Relaxed structures from a DFT study of CH3CH2CH2CH3 adsorbed on Ni/Si-terminated NiSi(010) (axes b < a < c)

They can include metastable forms and reference structures, such as a clean host or a free molecule. Learned potentials proposed many of the starting structures, and made any amorphous part.

A slab (C4H10Ni40Si40), relaxed in rev-vdW-DF2 with the first 32 atoms held:
94
Lattice="11.2008 0 0 -5.6004 10.3126 0 0 0 25" pbc="T T F"
Ni 1.742 0.04 6
Ni 7.342 0.04 6
Si -0.473 0.931 6
Si 5.128 0.931 6
Ni 1.058 2.618 6
Ni 6.659 2.618 6
Si 3.273 3.509 6
Si 8.873 3.509 6
Ni 1.742 5.196 6
Ni 7.343 5.196 6
Si -0.473 6.087 6
Si 5.128 6.087 6
Ni 1.058 7.774 6
Ni 6.659 7.774 6
Si -2.328 8.666 6
Si 3.273 8.666 6
Si 2.328 1.647 7.682
Si 7.928 1.647 7.682
Ni -1.058 2.538 7.682
Ni 4.542 2.538 7.682
Si 0.473 4.225 7.682
Si 6.073 4.225 7.682
Ni -1.742 5.117 7.682
Ni 3.858 5.117 7.682
Si -3.273 6.803 7.682
Si 2.328 6.803 7.682
Ni -1.058 7.695 7.682
Ni 4.542 7.695 7.682
Si 0.473 9.382 7.682
Si 6.073 9.382 7.682
Ni -1.742 10.273 7.682
Ni 3.858 10.273 7.682
Si -0.461 0.938 9.348
Si 5.141 0.941 9.347
Si 3.262 3.513 9.347
Si 5.144 6.098 9.347
Si 3.264 8.674 9.349
Ni 1.747 0.049 9.357
Ni 7.347 0.05 9.355
Ni 1.057 2.63 9.355
Ni 6.66 2.633 9.359
Si 8.868 3.521 9.352
Ni 1.743 5.205 9.356
Ni 7.348 5.206 9.359
Si -0.465 6.093 9.354
Ni 1.057 7.787 9.356
Ni 6.662 7.787 9.362
Si -2.336 8.671 9.351
Si 2.336 1.646 11.041
Si 7.932 1.637 11.041
Ni -1.073 2.543 11.021
Ni 4.525 2.545 11.023
Si 0.471 4.215 11.044
Si 6.065 4.223 11.044
Ni -1.723 5.125 11.045
Ni 3.872 5.125 11.004
Si 2.337 6.803 11.039
Ni -1.074 7.704 11.023
Ni 4.525 7.705 11.021
Si 0.467 9.379 11.04
Si 6.065 9.381 11.041
Ni -1.723 10.285 11.019
Ni 3.878 10.284 11.024
Si -3.269 6.791 11.056
Ni 1.738 0.078 12.579
Ni 7.338 0.072 12.586
Ni 6.653 2.648 12.58
Ni 1.067 2.652 12.587
Ni 1.753 5.229 12.579
Ni 7.324 5.226 12.608
Si -0.373 6.08 12.65
Ni 1.07 7.816 12.583
Ni 6.651 7.81 12.584
Si -0.397 0.92 12.67
Si 5.202 0.91 12.666
Si 3.203 3.49 12.673
Si 8.782 3.477 12.653
Si 5.182 6.069 12.651
Si -2.409 8.656 12.654
Si 3.201 8.651 12.672
H 7.759 5.662 14.825
H 6.44 7.901 15.035
H -1.011 5.459 15.556
H -2.296 7.725 15.59
H -1.917 3.955 15.838
C 8.059 5.764 15.897
C -1.838 5.013 16.134
C 6.809 7.977 16.076
C -3.061 7.251 16.235
H -4.308 9.049 16.311
H 7.239 5.294 16.468
H 6.033 7.541 16.725
H -1.552 5.045 17.197
H -2.693 7.368 17.27

A slab (C4H10Ni40Si40), relaxed in rev-vdW-DF2 with the first 32 atoms held:
94
Lattice="11.2008 0 0 -5.6004 10.3126 0 0 0 25" pbc="T T F"
Ni 1.742 0.04 6
Ni 7.342 0.04 6
Si -0.473 0.931 6
Si 5.128 0.931 6
Ni 1.058 2.618 6
Ni 6.659 2.618 6
Si 3.273 3.509 6
Si 8.873 3.509 6
Ni 1.742 5.196 6
Ni 7.343 5.196 6
Si -0.473 6.087 6
Si 5.128 6.087 6
Ni 1.058 7.774 6
Ni 6.659 7.774 6
Si -2.328 8.666 6
Si 3.273 8.666 6
Si 2.328 1.647 7.682
Si 7.928 1.647 7.682
Ni -1.058 2.538 7.682
Ni 4.542 2.538 7.682
Si 0.473 4.225 7.682
Si 6.073 4.225 7.682
Ni -1.742 5.117 7.682
Ni 3.858 5.117 7.682
Si -3.273 6.803 7.682
Si 2.328 6.803 7.682
Ni -1.058 7.695 7.682
Ni 4.542 7.695 7.682
Si 0.473 9.382 7.682
Si 6.073 9.382 7.682
Ni -1.742 10.273 7.682
Ni 3.858 10.273 7.682
Si -0.459 0.938 9.349
Si 5.139 0.939 9.35
Si 8.862 3.517 9.347
Si -0.458 6.093 9.345
Si -2.337 8.676 9.349
Ni 1.745 0.049 9.36
Ni 7.347 0.048 9.355
Ni 1.059 2.631 9.36
Ni 6.657 2.631 9.356
Si 3.266 3.515 9.351
Ni 1.748 5.205 9.357
Ni 7.345 5.207 9.357
Si 5.138 6.099 9.351
Ni 1.06 7.787 9.355
Ni 6.658 7.789 9.359
Si 3.267 8.669 9.352
Si 2.337 1.64 11.047
Si 7.934 1.642 11.043
Ni -1.077 2.549 11.018
Ni 4.526 2.545 11.025
Si 0.463 4.225 11.038
Si 6.067 4.218 11.04
Ni -1.724 5.126 11.021
Ni 3.876 5.127 11.021
Si -3.264 6.799 11.043
Si 2.332 6.8 11.046
Ni -1.07 7.7 11.007
Ni 4.525 7.701 11.037
Si 0.469 9.377 11.04
Ni -1.721 10.283 11.028
Ni 3.873 10.281 11.017
Si 6.069 9.371 11.05
Ni 1.744 0.07 12.592
Ni 7.339 0.073 12.585
Si -0.399 0.92 12.642
Ni 1.057 2.657 12.575
Ni 6.663 2.653 12.586
Ni 1.734 5.229 12.583
Ni 7.343 5.227 12.581
Ni 1.054 7.809 12.586
Ni 6.671 7.805 12.595
Si 5.207 0.917 12.668
Si 3.194 3.495 12.667
Si 8.797 3.489 12.669
Si -0.403 6.073 12.667
Si 5.21 6.064 12.659
Si -2.388 8.639 12.656
Si 3.188 8.648 12.673
H 1.95 0.277 14.919
H 6.408 8.267 14.982
H 10.744 0.072 15.535
H 0.71 2.39 15.524
C 1.619 0.462 15.969
H 2.418 2.496 16
C 6.082 8.494 16.017
C 1.476 1.962 16.193
H 5.138 7.956 16.187
C -5.273 9.998 16.214
H 2.427 0.053 16.602
H -4.356 8.074 16.691
H 1.168 2.179 17.228
H 5.568 10.208 17.237

A slab (C4H10Ni40Si40), relaxed in rev-vdW-DF2 with the first 32 atoms held:
94
Lattice="11.2008 0 0 -5.6004 10.3126 0 0 0 25" pbc="T T F"
Ni 1.742 0.04 6
Ni 7.342 0.04 6
Si -0.473 0.931 6
Si 5.128 0.931 6
Ni 1.058 2.618 6
Ni 6.659 2.618 6
Si 3.273 3.509 6
Si 8.873 3.509 6
Ni 1.742 5.196 6
Ni 7.343 5.196 6
Si -0.473 6.087 6
Si 5.128 6.087 6
Ni 1.058 7.774 6
Ni 6.659 7.774 6
Si -2.328 8.666 6
Si 3.273 8.666 6
Si 2.328 1.647 7.682
Si 7.928 1.647 7.682
Ni -1.058 2.538 7.682
Ni 4.542 2.538 7.682
Si 0.473 4.225 7.682
Si 6.073 4.225 7.682
Ni -1.742 5.117 7.682
Ni 3.858 5.117 7.682
Si -3.273 6.803 7.682
Si 2.328 6.803 7.682
Ni -1.058 7.695 7.682
Ni 4.542 7.695 7.682
Si 0.473 9.382 7.682
Si 6.073 9.382 7.682
Ni -1.742 10.273 7.682
Ni 3.858 10.273 7.682
Si -0.459 0.94 9.347
Si 5.139 0.938 9.349
Si 8.863 3.514 9.347
Si -0.46 6.099 9.348
Ni 1.746 0.05 9.356
Ni 7.346 0.048 9.361
Ni 1.058 2.633 9.357
Ni 6.657 2.631 9.356
Si 3.265 3.521 9.351
Ni 1.746 5.208 9.359
Ni 7.344 5.205 9.354
Si 5.137 6.093 9.351
Ni 1.059 7.788 9.36
Ni 6.658 7.787 9.356
Si -2.336 8.672 9.351
Si 3.264 8.672 9.351
Si 2.334 1.642 11.043
Si 7.937 1.649 11.04
Ni -1.076 2.546 11.024
Ni 4.526 2.547 11.018
Si 0.465 4.218 11.04
Si 6.068 4.222 11.042
Ni -1.73 5.124 11.007
Ni 3.876 5.127 11.036
Si -3.27 6.799 11.043
Ni -1.078 7.701 11.029
Ni 4.527 7.701 11.02
Si 0.462 9.372 11.044
Si 6.068 9.376 11.041
Ni -1.726 10.283 11.022
Ni 3.878 10.286 11.019
Si 2.331 6.797 11.054
Ni 1.738 0.073 12.584
Ni 7.339 0.078 12.571
Ni 1.059 2.652 12.584
Ni 6.664 2.655 12.583
Ni 1.731 5.223 12.591
Ni 7.343 5.229 12.586
Ni 1.054 7.808 12.598
Ni 6.661 7.811 12.587
Si -0.395 0.915 12.663
Si 5.202 0.922 12.657
Si 3.193 3.483 12.665
Si 8.8 3.492 12.673
Si -0.41 6.06 12.65
Si 5.211 6.074 12.668
Si -2.408 8.649 12.673
Si 3.198 8.656 12.652
H 0.766 8.023 14.852
H 2.15 5.843 14.964
H 3.128 8.078 15.639
H 1.705 10.247 15.587
C 0.997 8.216 15.928
H -0.035 10.143 15.93
C 2.383 6.081 16.021
H 3.371 5.65 16.242
C 0.946 9.716 16.188
C 2.348 7.587 16.253
H 0.198 7.699 16.489
H 1.634 5.56 16.638
H 1.147 9.941 17.247
H 2.609 7.812 17.303

A slab (C4H10Ni40Si40), relaxed in rev-vdW-DF2 with the first 32 atoms held:
94
Lattice="11.2008 0 0 -5.6004 10.3126 0 0 0 25" pbc="T T F"
Ni 1.742 0.04 6
Ni 7.342 0.04 6
Si -0.473 0.931 6
Si 5.128 0.931 6
Ni 1.058 2.618 6
Ni 6.659 2.618 6
Si 3.273 3.509 6
Si 8.873 3.509 6
Ni 1.742 5.196 6
Ni 7.343 5.196 6
Si -0.473 6.087 6
Si 5.128 6.087 6
Ni 1.058 7.774 6
Ni 6.659 7.774 6
Si -2.328 8.666 6
Si 3.273 8.666 6
Si 2.328 1.647 7.682
Si 7.928 1.647 7.682
Ni -1.058 2.538 7.682
Ni 4.542 2.538 7.682
Si 0.473 4.225 7.682
Si 6.073 4.225 7.682
Ni -1.742 5.117 7.682
Ni 3.858 5.117 7.682
Si -3.273 6.803 7.682
Si 2.328 6.803 7.682
Ni -1.058 7.695 7.682
Ni 4.542 7.695 7.682
Si 0.473 9.382 7.682
Si 6.073 9.382 7.682
Ni -1.742 10.273 7.682
Ni 3.858 10.273 7.682
Si 5.144 0.935 9.344
Si 3.263 3.521 9.349
Si -0.457 6.094 9.348
Si -2.339 8.674 9.346
Ni 7.349 0.048 9.355
Ni 1.745 0.05 9.356
Si -0.463 0.942 9.351
Ni 1.058 2.633 9.361
Ni 6.661 2.63 9.354
Si 8.867 3.513 9.351
Ni 1.746 5.206 9.36
Ni 7.346 5.205 9.355
Si 5.136 6.097 9.353
Ni 1.061 7.787 9.361
Ni 6.656 7.788 9.358
Si 3.267 8.67 9.353
Si 2.336 1.639 11.04
Si 7.933 1.643 11.045
Ni -1.075 2.545 11.034
Ni 4.531 2.543 11.004
Si 6.074 4.216 11.038
Ni -1.726 5.125 11.014
Ni 3.878 5.127 11.036
Si -3.261 6.801 11.039
Ni -1.074 7.705 11.013
Ni 4.522 7.703 11.036
Si 0.465 9.383 11.038
Si 6.066 9.376 11.041
Ni -1.722 10.283 11.02
Ni 3.874 10.282 11.023
Si 0.466 4.222 11.051
Si 2.33 6.792 11.054
Ni 1.744 0.07 12.581
Ni 7.33 0.078 12.587
Ni 1.065 2.647 12.585
Ni 6.658 2.653 12.587
Si 3.203 3.479 12.648
Ni 1.731 5.226 12.607
Ni 7.35 5.228 12.58
Si 5.226 6.075 12.649
Ni 1.05 7.813 12.578
Ni 6.672 7.813 12.581
Si -0.392 0.906 12.661
Si 5.195 0.921 12.669
Si 8.794 3.488 12.675
Si -0.413 6.08 12.657
Si -2.396 8.646 12.668
Si 3.182 8.655 12.669
H 2.017 5.458 14.814
H 0.681 3.248 14.994
H 4.423 5.627 15.606
H 3.105 3.396 15.693
H 3.543 7.157 15.831
C 2.279 5.377 15.899
C 0.981 3.194 16.06
C 3.592 6.106 16.153
H 1.028 2.129 16.332
C 2.314 3.9 16.28
H 1.45 5.882 16.425
H 0.174 3.664 16.643
H 3.852 6.091 17.223
H 2.619 3.806 17.338

A slab (C4H10Ni40Si40), relaxed in rev-vdW-DF2 with the first 32 atoms held:
94
Lattice="11.2008 0 0 -5.6004 10.3126 0 0 0 25" pbc="T T F"
Ni 1.742 0.04 6
Ni 7.342 0.04 6
Si -0.473 0.931 6
Si 5.128 0.931 6
Ni 1.058 2.618 6
Ni 6.659 2.618 6
Si 3.273 3.509 6
Si 8.873 3.509 6
Ni 1.742 5.196 6
Ni 7.343 5.196 6
Si -0.473 6.087 6
Si 5.128 6.087 6
Ni 1.058 7.774 6
Ni 6.659 7.774 6
Si -2.328 8.666 6
Si 3.273 8.666 6
Si 2.328 1.647 7.682
Si 7.928 1.647 7.682
Ni -1.058 2.538 7.682
Ni 4.542 2.538 7.682
Si 0.473 4.225 7.682
Si 6.073 4.225 7.682
Ni -1.742 5.117 7.682
Ni 3.858 5.117 7.682
Si -3.273 6.803 7.682
Si 2.328 6.803 7.682
Ni -1.058 7.695 7.682
Ni 4.542 7.695 7.682
Si 0.473 9.382 7.682
Si 6.073 9.382 7.682
Ni -1.742 10.273 7.682
Ni 3.858 10.273 7.682
Si 5.141 0.944 9.348
Si 8.862 3.515 9.35
Si -0.458 6.098 9.345
Si -2.338 8.669 9.346
Ni 1.745 0.048 9.354
Ni 7.347 0.052 9.36
Si -0.462 0.936 9.35
Ni 1.059 2.631 9.356
Ni 6.659 2.632 9.36
Si 3.269 3.517 9.354
Ni 1.748 5.206 9.358
Ni 7.344 5.205 9.361
Si 5.138 6.093 9.351
Ni 1.059 7.789 9.356
Ni 6.656 7.787 9.355
Si 3.266 8.676 9.351
Si 2.328 1.637 11.041
Ni -1.073 2.544 11.015
Ni 4.525 2.545 11.036
Si 0.461 4.222 11.036
Ni -1.725 5.131 11.013
Ni 3.88 5.128 11.033
Si -3.266 6.807 11.041
Si 2.336 6.801 11.043
Ni -1.077 7.703 11.022
Ni 4.528 7.702 11.022
Si 0.465 9.373 11.038
Si 6.068 9.377 11.042
Ni -1.728 10.28 11.007
Ni 3.876 10.282 11.033
Si 7.934 1.645 11.054
Si 6.07 4.213 11.051
Ni 1.741 0.072 12.587
Ni 7.337 0.065 12.585
Si 5.199 0.902 12.647
Ni 1.051 2.653 12.58
Ni 6.669 2.652 12.609
Ni 1.73 5.232 12.579
Ni 7.348 5.234 12.576
Ni 1.058 7.808 12.584
Ni 6.669 7.815 12.588
Si -0.394 0.913 12.668
Si 3.174 3.494 12.652
Si 8.813 3.502 12.66
Si -0.402 6.072 12.663
Si 5.215 6.081 12.664
Si 3.194 8.637 12.668
Si -2.397 8.652 12.675
H 6.368 2.904 14.782
H 7.81 0.765 14.987
H 3.977 2.975 15.627
H 5.408 0.821 15.762
H 4.779 4.556 15.787
C 6.136 2.846 15.876
C 7.551 0.738 16.064
C 4.793 3.513 16.14
C 6.191 1.384 16.306
H 6.951 3.413 16.362
H 1.969 9.997 16.379
H 8.352 1.272 16.599
H 4.559 3.516 17.216
H 5.926 1.312 17.376
